Relaxed structures: amorphous Sn63Zn26In11 oxide

A learned potential made each cell by melting and quenching, and DFT then relaxed it at 0 K.

A cell of the glass, with its volume free (In4O64Sn24Zn10), relaxed in r2SCAN+rVV10:
102
Lattice="10.9002 0 0 0 10.9002 0 0 0 10.9002" pbc="T T T"
In 10.672 4.336 0.161
In 7.666 6.424 0.242
O 6.009 10.15 0.17
O 1.767 3.8 0.508
O 3.118 6.469 0.475
O 9.726 10.597 0.499
O 8.671 4.593 0.703
O 1.945 0.757 0.753
O 5.807 7.42 0.833
Sn 7.695 0.429 0.913
O 9.239 7.308 1.131
Sn 3.313 4.65 1.323
O 6.119 1.702 1.413
Sn 10.313 8.881 1.433
Sn 10.828 1.44 1.577
O 3.343 9.446 1.64
In 5.544 9.157 2.022
Zn 2.698 7.579 2.12
O 8.9 1.534 2.175
O 7.61 9.771 2.206
O 10.573 3.463 2.347
O 0.79 7.6 2.253
Zn 8.775 4.145 2.557
O 0.516 10.461 2.582
Sn 2.566 0.217 2.704
O 4.153 3.493 2.738
O 1.579 1.983 2.821
O 3.331 5.912 2.951
Sn 5.709 2.241 3.322
O 4.348 0.648 3.515
O 7.211 3.785 3.599
O 9.644 8.724 3.592
O 8.852 5.927 3.785
Sn 10.662 6.817 3.81
O 7.039 0.975 4.119
O 0.874 5.217 4.089
O 5.799 9.225 4.106
Zn 8.697 1.94 4.154
Sn 0.732 3.205 4.206
Sn 7.816 9.947 4.195
O 2.477 9.898 4.337
Sn 3.867 4.668 4.465
Sn 0.306 9.994 4.65
O 9.483 0.181 4.706
O 5.47 5.929 4.759
Sn 7.387 5.396 4.976
O 5.112 3.12 5.052
O 9.828 3.174 5.072
O 0.686 7.993 5.125
O 1.023 1.217 5.215
Sn 4.34 10.222 5.237
O 2.439 3.481 5.36
O 3.113 5.9 6.099
O 7.979 9.607 6.14
Zn 2.217 7.734 6.176
O 4.06 8.392 6.151
O 5.571 0.558 6.276
O 7.022 7.042 6.499
O 7.81 4.398 6.583
In 6.241 2.762 6.743
Sn 5.038 6.712 6.665
O 0.308 10.073 6.685
Zn 9.087 0.26 6.768
O 8.067 1.871 6.987
O 3.188 10.855 6.974
Sn 9.504 3.307 7.102
O 0.225 4.688 7.051
Sn 1.408 0.908 7.168
Sn 2.17 4.361 7.192
O 5.051 4.59 7.261
O 10.489 1.634 7.737
Sn 7.85 8.493 7.747
O 9.674 7.588 7.796
O 1.528 7.75 8.026
Sn 4.84 0.342 8.123
O 2.244 2.551 8.149
O 5.929 9.538 8.281
Zn 10.141 5.856 8.387
Sn 0.044 9.068 8.448
O 9.168 10.062 8.575
O 5.505 2.188 8.659
O 4.958 6.84 8.706
O 2.839 5.212 8.887
O 9.354 4.126 8.959
O 1.188 10.756 9.008
Sn 4.895 4.84 9.213
Zn 9.703 0.937 9.488
O 7.45 7.815 9.566
Sn 2.074 6.942 9.771
O 3.495 8.608 9.81
O 3.824 0.595 9.859
Sn 5.545 8.438 9.947
O 6.696 4.939 9.96
O 0.322 6.017 9.999
Zn 1.954 2.341 10.112
Zn 7.879 3.435 10.114
O 7.944 1.533 10.173
Sn 2.445 10.123 10.499
Zn 5.175 1.893 10.648
O 10.816 2.195 10.605
O 0.851 8.704 10.569
O 4.373 3.711 10.781

A cell of the glass, with its volume free (In4O64Sn24Zn10), relaxed in r2SCAN+rVV10:
102
Lattice="10.8257 0 0 0 10.8257 0 0 0 10.8257" pbc="T T T"
O 4.959 3.915 0.103
O 3.301 9.285 0.145
O 4.703 0.81 0.289
O 2.308 3.582 0.468
O 1.007 6.732 0.718
O 9.659 5.537 0.764
O 3.683 5.987 0.839
Sn 8.163 0.357 0.902
Sn 9.889 7.603 0.877
Sn 0.631 4.658 1.03
Zn 0.375 1.437 1.137
Sn 8.111 4.278 1.063
O 6.887 5.85 1.137
O 7.095 2.438 1.216
Sn 4.942 9.875 1.293
O 5.432 7.961 1.442
O 8.719 9.181 1.561
O 10.284 3.17 1.807
Sn 3.805 4.131 1.804
Zn 2.581 7.036 2.09
O 6.627 10.688 2.128
O 9.28 0.812 2.554
O 1.473 0.986 2.608
O 1.996 4.981 2.635
Zn 5.994 1.631 2.699
O 4.188 2.402 2.743
Zn 5.859 6.586 2.698
O 9.643 7.178 3.024
O 8.174 4.356 3.098
O 1.859 8.476 3.074
O 4.062 10.422 3.088
O 5.075 4.841 3.342
Sn 8.519 8.933 3.548
Sn 9.128 2.54 3.595
Zn 0.295 0.066 3.753
O 4.035 7.171 3.789
Sn 2.961 1.321 3.946
O 7.058 7.523 3.878
O 7.186 2 4.226
Zn 0.527 7.924 4.333
Zn 1.222 4.664 4.371
Sn 3.322 8.993 4.43
Zn 6.43 3.731 4.506
O 10.189 9.466 4.528
O 10.165 3.939 4.722
Sn 9.045 5.793 4.694
O 1.822 2.787 4.812
O 10.093 1.388 5.028
O 7.6 9.936 5.048
O 2.15 10.602 5.019
Sn 4.261 5.679 5.088
O 0.165 6.28 5.227
Zn 5.942 0.341 5.508
O 4.348 1.463 5.546
O 5.004 9.35 5.486
O 7.586 4.801 5.608
O 2.513 5.271 5.812
Sn 6.603 8.168 5.797
O 8.601 7.444 5.893
O 5.01 4.03 5.966
O 2.071 8.11 5.986
Sn 0.371 2.67 6.271
O 5.477 6.584 6.353
In 8.996 0.223 6.462
Zn 1.6 9.864 6.757
Sn 1.365 6.379 7.039
O 7.061 0.643 7.076
Sn 4.112 2.668 7.17
O 0.128 0.203 7.262
O 2 2.199 7.422
O 0.38 4.543 7.377
O 9.609 2.428 7.536
In 6.579 5.073 7.454
O 6.938 8.388 7.767
In 8.993 7.697 8.046
O 8.496 5.618 8.083
O 5.882 3.217 8.25
O 0.228 7.465 8.253
O 4.738 10.383 8.274
O 3.221 4.236 8.424
O 8.961 9.865 8.447
Sn 9.543 4.059 8.649
Sn 6.694 10.21 8.604
O 1.885 9.793 8.696
O 2.745 6.697 8.753
O 3.862 1.926 9.097
O 5.767 6.231 9.244
Sn 10.745 10.589 9.259
Sn 1.973 2.883 9.358
Sn 3.399 0.008 9.647
Sn 4.026 5.47 9.749
O 7.255 0.873 9.907
O 0.259 3.85 9.937
In 1.77 8.048 9.939
O 8.041 3.664 9.982
Sn 5.964 2.376 10.131
O 1.496 1.065 10.152
O 8.546 7.511 10.181
O 6.372 9.339 10.413
O 9.819 0.827 10.702
Sn 6.618 7.381 10.68
O 0.098 9.068 10.665

A cell of the glass, with its volume free (In4O64Sn24Zn10), relaxed in r2SCAN+rVV10:
102
Lattice="10.8465 0 0 0 10.8465 0 0 0 10.8465" pbc="T T T"
O 5.503 2.389 0.182
Sn 3.292 6.078 0.214
In 6.988 1.054 0.445
O 8.83 0.11 0.504
O 6.778 5.629 0.51
O 0.614 9.764 0.697
O 8.255 2.895 0.835
O 4.255 4.506 0.785
O 8.564 8.224 0.93
Sn 4.644 8.862 0.957
O 3.105 1.875 1.305
O 1.652 5.567 1.387
O 0.266 1.802 1.482
Sn 1.764 0.407 1.554
Sn 0.646 3.767 1.567
Sn 8.157 4.737 1.647
Sn 10.472 8.203 1.558
O 3.837 7.144 1.874
O 3.153 9.828 1.968
Zn 4.436 3.137 2.076
Zn 9.513 0.968 2.178
O 6.103 8.107 2.233
O 6.694 0.074 2.263
O 9.976 4.755 2.378
Sn 7.725 9.219 2.593
O 9.719 9.857 2.802
O 0.847 7.665 2.971
O 1.673 3.832 3.269
O 7.132 5.247 3.293
O 8.82 7.57 3.395
Sn 1.888 5.922 3.472
O 1.407 0.384 3.555
O 5.558 2.797 3.617
Sn 4.84 7.136 3.626
O 8.559 1.667 3.728
O 4.076 5.207 3.828
Zn 6.586 1.189 3.897
In 2.524 9.439 4.027
O 4.681 9.218 4.111
Zn 1.546 2.192 4.332
O 2.958 7.387 4.459
O 7.616 9.892 4.6
Sn 7.949 6.339 4.729
In 9.794 9.043 4.796
O 3.267 2.455 5.118
Sn 4.788 3.866 5.135
O 6.161 7.318 5.148
O 1.028 5.782 5.29
Sn 9.294 1.661 5.527
O 0.026 2.824 5.508
O 0.881 8.759 5.519
Sn 5.931 9.498 5.591
O 8.932 4.919 5.777
O 5.675 0.667 5.851
O 2.949 10.421 5.897
O 8.721 7.726 5.992
O 6.27 4.958 6.132
O 10.112 10.798 6.108
Zn 1.994 7.202 6.443
Sn 10.824 4.641 6.492
Sn 3.781 1.236 6.636
O 7.834 2.392 6.622
O 3.552 5.936 6.781
Sn 1.17 10.166 6.921
O 4.545 3.2 7.136
Sn 7.758 4.349 7.41
O 5.619 8.77 7.4
O 1.802 1.157 7.495
In 5.448 6.674 7.455
O 1.394 3.827 7.686
O 0.028 6.422 7.734
Zn 9.217 7.466 7.742
Zn 6.501 1.654 7.918
O 2.186 8.683 7.937
O 9.644 4.173 8.214
Sn 3.266 4.508 8.188
O 7.442 6.261 8.278
O 4.695 0.793 8.422
O 0.058 9.837 8.656
Sn 1.07 2.215 9.041
O 7.055 3.338 8.989
Zn 5.842 9.77 9.048
O 7.342 0.295 9.082
O 10.027 1.539 9.102
O 8.562 8.585 9.128
O 4.731 5.526 9.196
O 2.946 2.901 9.471
O 2.113 5.672 9.478
Sn 9.214 10.497 9.474
Sn 0.087 5.653 9.605
Sn 1.558 9.008 9.831
Zn 8.974 3.075 9.855
O 2.108 0.381 10.157
Sn 3.944 1.353 10.309
Zn 5.796 4.243 10.329
Sn 7.648 7.115 10.28
O 5.941 8.173 10.272
O 0.309 3.713 10.388
O 0.346 7.48 10.54
O 3.236 8.098 10.474
O 9.176 5.685 10.578
O 5.078 10.566 10.805

A cell of the glass, with its volume free (In4O61Sn23Zn9), relaxed in r2SCAN+rVV10:
97
Lattice="10.6855 0 0 0 10.6855 0 0 0 10.6855" pbc="T T T"
O 4.428 2.213 0.158
Zn 7.951 6.59 0.304
Sn 4.698 0.13 0.735
Sn 0.148 8.115 0.761
O 3.33 7.377 1.11
Sn 4.041 3.843 1.245
Sn 0.163 4.416 1.151
O 8.92 5.091 1.214
O 6.485 0.976 1.264
O 6.181 3.902 1.286
O 5.77 9.117 1.343
O 9.457 2.379 1.359
Zn 1.636 0.169 1.567
O 2.048 3.637 1.595
In 7.746 9.943 1.62
O 0.604 6.368 1.808
O 6.884 6.641 1.949
O 9.256 8.505 1.981
O 3.402 0.43 2.125
Sn 5.064 7.371 2.05
O 1.299 8.975 2.204
O 4.147 5.433 2.519
Sn 7.489 4.769 2.623
In 2.216 7.009 3.005
O 0.646 0.987 3.087
Sn 9.54 1.853 3.259
Zn 1.735 2.706 3.265
O 4.185 2.876 3.317
O 0.008 3.814 3.303
O 8.293 0.283 3.453
Zn 9.645 7.593 3.67
O 8.119 3.254 3.789
O 4.15 7.849 3.78
Zn 0.991 9.741 3.998
O 6.18 5.265 4.216
O 8.739 5.872 4.177
O 5.469 10.515 4.225
Sn 4.343 4.567 4.459
O 0.773 7.572 4.535
O 7.956 8.412 4.453
O 2.655 5.594 4.706
O 2.725 10.423 4.68
Sn 4.075 1.385 4.805
Sn 7.282 10.154 5.005
O 2.271 2.345 5.096
Sn 9.577 4.254 5.063
O 9.992 2.215 5.323
In 7.018 6.776 5.304
Sn 4.136 9.157 5.391
O 10.635 10.356 5.513
O 4.623 3.269 5.956
Sn 1.027 1.236 6.146
Sn 1.65 6.574 6.164
O 5.835 8.335 6.25
O 0.224 5.047 6.337
O 4.398 0.244 6.502
O 8.241 3.761 6.612
O 2.881 8.137 6.57
O 7.373 0.448 6.672
Zn 8.661 1.901 6.812
O 5.192 5.703 7.078
O 7.753 6.465 7.213
Zn 0.145 9.433 7.191
O 0.468 7.497 7.501
O 8.978 9.005 7.577
O 0.789 2.506 7.692
O 1.62 10.628 7.699
O 2.415 5.289 7.772
Sn 4.211 4.155 7.925
Zn 4.758 0.913 8.203
Sn 9.355 7.177 8.247
Sn 5.815 7.285 8.193
O 9.379 0.941 8.321
O 3.434 2.384 8.252
Sn 0.637 4.361 8.394
Sn 7.623 4.524 8.358
Zn 2.754 9.137 8.53
Sn 7.817 10.286 8.634
O 5.95 3.459 8.681
O 9.512 5.211 8.724
O 4.024 7.658 9.004
O 6.682 8.753 9.133
O 6.311 0.815 9.268
In 2.01 1.38 9.288
O 6.81 5.989 9.532
O 8.224 3.019 9.739
O 3.638 10.569 9.685
Sn 2.734 6.554 10.038
O 1.513 8.224 9.957
O 0.371 3.139 10.095
O 3.874 4.87 10.105
O 1.031 5.496 10.098
Sn 9.716 1.577 10.232
O 9.34 7.644 10.167
Sn 6.468 2.452 10.51
O 8.658 10.523 10.532
O 0.723 0.469 10.597

A cell of the glass, with its volume free (In4O61Sn23Zn9), relaxed in r2SCAN+rVV10:
97
Lattice="10.6865 0 0 0 10.6865 0 0 0 10.6865" pbc="T T T"
O 4.656 8.742 0.201
O 2.99 3.361 0.478
O 7.657 5.795 0.46
Sn 6.239 7.47 0.483
O 6.23 3.12 0.638
O 10.638 4.328 0.638
In 1.135 8.147 0.725
O 7.56 8.927 1.028
O 3.996 0.463 1.105
O 0.888 1.493 1.133
Zn 2.238 5.06 1.136
Sn 9.563 5.948 1.289
O 8.643 2.162 1.36
Sn 2.818 1.9 1.886
Sn 10.417 2.829 2.126
O 0.701 6.458 2.076
Sn 4.235 9.364 2.07
O 10.312 9.587 2.195
Sn 7.221 3.306 2.317
O 2.531 8.411 2.271
O 5.589 7.658 2.441
O 3.348 5.672 2.623
O 9.088 4.379 2.75
O 8.708 6.969 2.792
Sn 8.484 9.002 2.775
O 1.553 3.347 2.915
O 2.34 0.166 3.14
O 6.635 5.101 3.115
O 7.664 10.679 3.49
Sn 2.03 6.974 3.62
O 3.8 2.255 3.71
Sn 4.989 6.105 3.695
O 10.15 1.596 3.754
O 4.909 10.014 3.823
Sn 0.567 10.372 3.829
O 6.909 2.402 3.988
Sn 8.288 5.636 4.362
O 0.717 8.326 4.402
O 3.798 7.409 4.647
Sn 2.532 3.551 4.784
O 8.098 8.459 4.756
Sn 3.54 0.49 4.866
Sn 8.523 1.755 4.931
O 4.347 4.631 4.946
O 1.708 5.464 4.864
Sn 6.569 9.961 5.062
O 1.799 1.443 5.301
O 8.766 3.882 5.356
O 10.186 10.317 5.499
O 6.665 6.061 5.588
O 9.716 6.32 5.579
Sn 9.921 8.315 5.859
O 5.191 0.625 5.985
O 2.743 9.709 5.95
O 7.748 0.414 6.187
O 1.114 3.557 6.309
Zn 4.005 8.28 6.362
O 5.896 8.756 6.489
Sn 5.191 4.511 6.738
O 3.822 2.928 6.795
O 6.651 3.073 6.783
In 0.947 5.576 6.779
Sn 0.751 1.715 6.974
O 9.439 2.068 7.011
O 0.646 7.647 7.333
Sn 8.478 3.915 7.353
Sn 6.845 7.283 7.404
O 4.902 6.376 7.498
O 8.714 8.167 7.527
Sn 5.345 1.647 7.703
Zn 1.812 9.277 7.657
O 0.572 0.01 7.938
Zn 8.463 0.464 7.945
O 10.047 5.08 8.138
O 7.292 5.411 8.133
O 2.587 5.114 8.199
O 3.452 8.442 8.331
Zn 9.934 7.022 8.66
O 3.719 1.092 8.789
O 5.153 3.668 8.785
O 6.732 0.873 8.883
O 0.965 2.447 8.948
In 3.03 3.158 9.068
Sn 3.573 6.622 9.125
O 6.901 7.988 9.318
O 8.318 3.336 9.352
Zn 10.357 3.764 9.557
O 9.126 0.127 9.758
Zn 3.727 10.156 9.849
Sn 6.598 4.52 9.924
In 0.478 0.548 10.01
Zn 8.436 9.037 9.957
O 1.774 9.678 10.221
O 5.127 5.959 10.336
Zn 7.721 1.611 10.395
O 2.193 6.549 10.52
O 9.908 7.469 10.541
